Relaxed structures: Pm-3m SrTiO3(100) on P43212 Cu2S(101)

3 cells of SrTiO3(100) on 1 of Cu2S(101), with [010] along [010]; the film is strained by +1.7% and +0.8% in the plane and −0.5% along its normal. The learned potential PET-MAD placed the film on the substrate, for up to three pairs of terminations. DFT then relaxed up to 6 Å on each side of the interface, with the rest of the substrate held and the rest of the film rigid, and the same atoms of each slab alone.

The interface (48 Cu, 45 O, 24 S, 15 Sr and 15 Ti atoms), relaxed in r2SCAN+rVV10:
147
Lattice="3.9683 0 0 0 11.8035 0 0 0 56" pbc="T T F"
S 2.312 8.39 7.315
Cu 0.335 9.281 7.704
S 0.281 11.798 8.302
Cu 2.308 10.469 8.489
Cu 2.368 1.155 8.615
Cu 3.381 7.188 8.756
S 1.907 3.257 9.088
Cu 3.878 4.151 9.58
Cu 1.49 8.325 9.852
Cu 0.446 1.541 10.152
Cu 0.301 10.56 10.241
S 0.519 6.276 10.357
Cu 2.539 5.673 11.211
Cu 2.267 3.015 11.31
S 2.293 9.864 11.309
Cu 3.635 7.995 11.712
Cu 1.633 0.177 12.01
S 3.648 1.327 12.255
S 1.974 4.513 13.079
Cu 0.005 5.604 13.393
Cu 1.332 9.548 13.393
Cu 0.652 2.766 13.708
S 0.01 7.798 14.013
Cu 3.963 11.735 14.033
Cu 1.979 7.152 14.947
S 1.994 11.089 14.966
Cu 2.636 4.317 15.272
Cu 1.99 1.479 15.587
Cu 3.316 9.338 15.586
S 3.958 2.57 15.901
S 1.974 5.847 16.816
Cu 0.005 6.938 17.13
Cu 1.332 10.882 17.131
Cu 0.652 4.1 17.445
Cu 3.963 1.265 17.77
S 0.01 9.132 17.751
S 1.994 0.62 18.704
Cu 1.979 8.486 18.684
Cu 2.636 5.651 19.009
Cu 1.99 2.813 19.325
Cu 3.316 10.672 19.324
S 3.958 3.904 19.638
S 1.974 7.182 20.554
Cu 1.332 0.413 20.868
Cu 0.005 8.272 20.867
Cu 0.652 5.434 21.182
Cu 3.963 2.599 21.508
S 0.01 10.466 21.488
S 1.994 1.954 22.441
Cu 1.979 9.82 22.422
Cu 2.636 6.985 22.747
Cu 3.316 0.203 23.061
Cu 1.99 4.147 23.062
S 3.958 5.238 23.375
S 1.62 8.408 24.188
Cu 3.58 9.488 24.492
Cu 1.741 1.78 24.721
S 0.373 11.633 25.07
Cu 0.42 3.994 25.245
Cu 0.238 6.699 25.153
S 2.374 3.483 26.15
Cu 2.323 8.078 26.278
Cu 3.779 1.514 26.398
Cu 2.841 10.792 26.527
Cu 1.79 5.607 26.858
S 3.793 6.578 27.416
Cu 0.178 8.778 27.799
Cu 1.895 2.181 27.924
Cu 0.831 11.596 28.004
S 2.081 9.754 28.357
S 3.914 1.709 28.8
Cu 2.789 11.661 29.513
O 2.591 3.821 31.442
O 2.612 7.656 31.42
O 2.554 11.573 31.381
Sr 0.688 5.723 31.552
Sr 0.723 9.613 31.576
Sr 0.716 1.837 31.652
O 2.639 1.777 33.324
Ti 2.676 3.787 33.297
O 0.641 7.688 33.341
Ti 2.679 7.678 33.285
O 2.63 9.657 33.336
O 0.624 11.613 33.324
O 0.636 3.769 33.366
O 2.63 5.729 33.39
Ti 2.695 11.614 33.352
Sr 0.664 1.829 35.335
O 2.617 3.733 35.305
Sr 0.664 5.728 35.331
O 2.623 7.71 35.302
Sr 0.666 9.615 35.327
O 2.612 11.623 35.269
O 2.63 1.788 37.219
O 0.646 3.755 37.219
Ti 2.63 3.755 37.219
O 2.63 5.722 37.219
O 0.646 7.69 37.219
Ti 2.63 7.69 37.219
O 2.63 9.657 37.219
O 0.646 11.624 37.219
Ti 2.63 11.624 37.219
Sr 0.646 1.788 39.16
O 2.63 3.755 39.16
Sr 0.646 5.722 39.16
O 2.63 7.69 39.16
Sr 0.646 9.657 39.16
O 2.63 11.624 39.16
O 2.63 1.788 41.101
O 0.646 3.755 41.101
Ti 2.63 3.755 41.101
O 2.63 5.722 41.101
O 0.646 7.69 41.101
Ti 2.63 7.69 41.101
O 2.63 9.657 41.101
O 0.646 11.624 41.101
Ti 2.63 11.624 41.101
Sr 0.646 1.788 43.041
O 2.63 3.755 43.041
Sr 0.646 5.722 43.041
O 2.63 7.69 43.041
Sr 0.646 9.657 43.041
O 2.63 11.624 43.041
O 2.668 1.792 44.967
Ti 2.548 3.745 44.952
O 0.691 3.758 44.968
O 2.668 5.727 44.967
O 0.691 7.693 44.968
Ti 2.548 7.679 44.952
O 2.668 9.661 44.967
O 0.691 11.627 44.968
Ti 2.548 11.613 44.952
O 2.669 3.767 46.907
O 2.669 7.701 46.907
O 2.669 11.636 46.907
Sr 0.588 1.76 47.014
Sr 0.588 5.695 47.014
Sr 0.588 9.629 47.014
Ti 2.539 3.69 48.736
Ti 2.539 7.624 48.736
Ti 2.539 11.559 48.736
O 2.679 1.834 48.836
O 0.72 3.782 48.804
O 2.679 5.768 48.836
O 0.72 7.717 48.804
O 2.679 9.703 48.836
O 0.72 11.652 48.804

The strained slab of Pm-3m SrTiO3(100) alone (45 O, 15 Sr and 15 Ti atoms), relaxed in r2SCAN+rVV10:
75
Lattice="3.9683 0 0 0 11.8035 0 0 0 30.72" pbc="T T F"
O 2.619 3.775 6.644
O 2.618 7.709 6.645
O 2.618 11.644 6.644
Sr 0.583 1.806 6.875
Sr 0.582 5.741 6.875
Sr 0.584 9.677 6.876
Ti 2.566 3.774 8.533
Ti 2.57 7.709 8.532
Ti 2.57 11.643 8.534
O 2.599 1.807 8.581
O 0.623 3.774 8.578
O 2.6 5.742 8.582
O 0.622 7.708 8.578
O 2.599 9.676 8.581
O 0.622 11.643 8.578
O 2.607 3.775 10.526
O 2.607 7.709 10.526
O 2.606 11.644 10.526
Sr 0.604 1.808 10.578
Sr 0.604 5.743 10.578
Sr 0.604 9.676 10.578
O 2.599 1.808 12.453
O 0.615 3.775 12.453
Ti 2.599 3.775 12.453
O 2.599 5.742 12.453
O 0.615 7.71 12.453
Ti 2.599 7.71 12.453
O 2.599 9.677 12.453
O 0.615 11.644 12.453
Ti 2.599 11.644 12.453
Sr 0.615 1.808 14.394
O 2.599 3.775 14.394
Sr 0.615 5.742 14.394
O 2.599 7.71 14.394
Sr 0.615 9.677 14.394
O 2.599 11.644 14.394
O 2.599 1.808 16.334
O 0.615 3.775 16.334
Ti 2.599 3.775 16.334
O 2.599 5.742 16.334
O 0.615 7.71 16.334
Ti 2.599 7.71 16.334
O 2.599 9.677 16.334
O 0.615 11.644 16.334
Ti 2.599 11.644 16.334
Sr 0.615 1.808 18.275
O 2.599 3.775 18.275
Sr 0.615 5.742 18.275
O 2.599 7.71 18.275
Sr 0.615 9.677 18.275
O 2.599 11.644 18.275
O 2.637 1.812 20.2
O 0.66 3.778 20.202
Ti 2.517 3.765 20.186
O 2.637 5.747 20.2
O 0.66 7.713 20.202
Ti 2.517 7.699 20.186
O 2.637 9.681 20.2
O 0.66 11.647 20.202
Ti 2.517 11.633 20.186
O 2.637 3.787 22.14
O 2.637 7.721 22.14
O 2.637 11.656 22.14
Sr 0.557 1.78 22.248
Sr 0.557 5.715 22.248
Sr 0.557 9.649 22.248
Ti 2.508 3.71 23.97
O 0.689 3.803 24.038
Ti 2.508 7.644 23.97
O 0.689 7.737 24.038
Ti 2.508 11.579 23.97
O 0.689 11.671 24.038
O 2.648 1.854 24.07
O 2.648 5.788 24.07
O 2.648 9.723 24.07

The interface (48 Cu, 45 O, 24 S, 15 Sr and 15 Ti atoms), relaxed in r2SCAN+rVV10:
147
Lattice="3.9683 0 0 0 11.8035 0 0 0 56" pbc="T T F"
S 2.312 8.39 7.486
Cu 0.335 9.281 7.875
S 0.281 11.798 8.473
Cu 2.308 10.469 8.661
Cu 2.368 1.155 8.786
Cu 3.381 7.188 8.928
S 1.907 3.257 9.259
Cu 3.878 4.151 9.752
Cu 1.49 8.325 10.023
Cu 0.446 1.541 10.323
Cu 0.301 10.56 10.412
S 0.519 6.276 10.528
Cu 2.539 5.673 11.382
Cu 2.267 3.015 11.482
S 2.293 9.864 11.48
Cu 3.635 7.995 11.883
Cu 1.633 0.177 12.181
S 3.648 1.327 12.426
S 1.974 4.513 13.25
Cu 0.005 5.604 13.564
Cu 1.332 9.548 13.565
Cu 0.652 2.766 13.879
S 0.01 7.798 14.185
Cu 3.963 11.735 14.204
Cu 1.979 7.152 15.118
S 1.994 11.089 15.138
Cu 2.636 4.317 15.443
Cu 1.99 1.479 15.758
Cu 3.316 9.338 15.758
S 3.958 2.57 16.072
S 1.974 5.847 16.988
Cu 0.005 6.938 17.301
Cu 1.332 10.882 17.302
Cu 0.652 4.1 17.616
Cu 3.963 1.265 17.941
S 0.01 9.132 17.922
S 1.994 0.62 18.875
Cu 1.979 8.486 18.856
Cu 2.636 5.651 19.181
Cu 1.99 2.813 19.496
Cu 3.316 10.672 19.495
S 3.958 3.904 19.809
S 1.974 7.182 20.725
Cu 1.332 0.413 21.039
Cu 0.005 8.272 21.039
Cu 0.652 5.434 21.354
Cu 3.963 2.599 21.679
S 0.01 10.466 21.659
S 1.994 1.954 22.612
Cu 1.979 9.82 22.593
Cu 2.636 6.985 22.918
Cu 3.316 0.203 23.232
Cu 1.99 4.147 23.233
S 3.958 5.238 23.547
S 1.736 8.399 24.438
Cu 3.696 9.489 24.621
Cu 1.763 1.864 24.884
S 0.392 11.683 25.203
Cu 0.469 4.052 25.442
Cu 0.38 6.688 25.355
Cu 2.402 11.106 26.177
S 2.415 3.514 26.379
Cu 3.787 1.615 26.465
Cu 2.572 8.094 26.544
Cu 1.878 5.606 27.13
S 3.895 6.554 27.641
Cu 1.869 2.072 28.017
S 1.989 9.831 28.053
Cu 0.015 10.874 28.302
S 3.915 1.362 28.813
Cu 0.73 8.172 28.985
Cu 1.991 11.616 29.674
O 0.517 7.961 30.917
O 0.451 4.033 31.116
Ti 0.314 5.983 31.132
O 2.485 5.994 31.098
Ti 0.54 2.147 31.152
Ti 0.356 9.94 31.235
O 2.495 9.969 31.222
O 0.559 0.018 31.309
O 2.351 2.053 31.252
Sr 2.438 0.15 33.033
Sr 2.416 4.042 32.958
O 0.45 6.065 32.974
Sr 2.361 7.945 32.961
O 0.364 2.087 33.056
O 0.464 9.717 33.063
O 0.437 0.051 34.928
O 2.439 5.972 34.942
O 2.385 2.044 34.993
Ti 0.482 2.098 34.967
O 0.437 4.024 34.958
Ti 0.36 6.023 34.992
O 0.454 7.915 35.032
Ti 0.359 9.937 34.993
O 2.442 9.901 34.982
Sr 2.405 0.077 36.902
O 0.421 2.044 36.902
Sr 2.405 4.011 36.902
O 0.421 5.979 36.902
Sr 2.405 7.946 36.902
O 0.421 9.913 36.902
O 0.421 0.077 38.843
Ti 0.421 2.044 38.843
O 2.405 2.044 38.843
O 0.421 4.011 38.843
Ti 0.421 5.979 38.843
O 2.405 5.979 38.843
O 0.421 7.946 38.843
Ti 0.421 9.913 38.843
O 2.405 9.913 38.843
Sr 2.405 0.077 40.784
O 0.421 2.044 40.784
Sr 2.405 4.011 40.784
O 0.421 5.979 40.784
Sr 2.405 7.946 40.784
O 0.421 9.913 40.784
O 0.421 0.077 42.725
Ti 0.421 2.044 42.725
O 2.405 2.044 42.725
O 0.421 4.011 42.725
Ti 0.421 5.979 42.725
O 2.405 5.979 42.725
O 0.421 7.946 42.725
Ti 0.421 9.913 42.725
O 2.405 9.913 42.725
Sr 2.412 0.078 44.599
O 0.418 2.043 44.645
Sr 2.412 4.013 44.599
O 0.418 5.977 44.645
Sr 2.412 7.947 44.599
O 0.418 9.912 44.645
O 0.423 0.075 46.599
O 2.402 2.045 46.6
Ti 0.438 2.051 46.647
O 0.423 4.01 46.599
Ti 0.438 5.986 46.647
O 2.402 5.979 46.6
O 0.423 7.944 46.599
Ti 0.438 9.92 46.647
O 2.402 9.914 46.6
Sr 2.422 0.084 48.3
Sr 2.422 4.018 48.3
Sr 2.422 7.953 48.3
O 0.413 2.04 48.53
O 0.413 5.975 48.53
O 0.413 9.909 48.53

The strained slab of Pm-3m SrTiO3(100) alone (45 O, 15 Sr and 15 Ti atoms), relaxed in r2SCAN+rVV10:
75
Lattice="3.9683 0 0 0 11.8035 0 0 0 30.72" pbc="T T F"
O 0.462 0.015 6.652
O 2.472 2.005 6.684
Ti 0.325 2.099 6.743
O 0.462 3.95 6.652
O 2.472 5.939 6.684
Ti 0.325 6.034 6.743
O 0.462 7.884 6.652
O 2.472 9.874 6.684
Ti 0.325 9.968 6.743
Sr 2.346 0.099 8.462
Sr 2.346 4.034 8.462
Sr 2.346 7.968 8.462
O 0.452 2.011 8.572
O 0.452 5.946 8.572
O 0.452 9.88 8.572
O 0.449 0.048 10.516
O 2.439 2.023 10.517
Ti 0.338 2.081 10.527
O 0.449 3.983 10.516
Ti 0.338 6.016 10.527
O 2.439 5.957 10.517
O 0.449 7.917 10.516
O 2.439 9.892 10.517
Ti 0.337 9.95 10.527
Sr 2.399 0.068 12.444
O 0.415 2.035 12.444
Sr 2.399 4.003 12.444
O 0.415 5.97 12.444
Sr 2.399 7.937 12.444
O 0.415 9.904 12.444
O 0.415 0.068 14.385
Ti 0.415 2.035 14.385
O 2.399 2.035 14.385
O 0.415 4.003 14.385
Ti 0.415 5.97 14.385
O 2.399 5.97 14.385
O 0.415 7.937 14.385
Ti 0.415 9.904 14.385
O 2.399 9.904 14.385
Sr 2.399 0.068 16.326
O 0.415 2.035 16.326
Sr 2.399 4.003 16.326
O 0.415 5.97 16.326
Sr 2.399 7.937 16.326
O 0.415 9.904 16.326
O 0.415 0.068 18.267
Ti 0.415 2.035 18.267
O 2.399 2.035 18.267
O 0.415 4.003 18.267
Ti 0.415 5.97 18.267
O 2.399 5.97 18.267
O 0.415 7.937 18.267
Ti 0.415 9.904 18.267
O 2.399 9.904 18.267
Sr 2.405 0.069 20.14
Sr 2.405 4.004 20.14
Sr 2.405 7.938 20.14
O 0.411 2.034 20.187
O 0.411 5.968 20.187
O 0.411 9.903 20.187
O 0.417 0.066 22.141
O 2.396 2.036 22.142
O 0.417 4.001 22.141
O 2.396 5.971 22.142
O 0.417 7.935 22.141
O 2.396 9.905 22.142
Ti 0.431 2.042 22.189
Ti 0.431 5.977 22.189
Ti 0.431 9.911 22.189
Sr 2.415 0.075 23.842
Sr 2.415 4.009 23.842
Sr 2.415 7.944 23.842
O 0.406 2.031 24.072
O 0.406 5.966 24.072
O 0.406 9.9 24.072
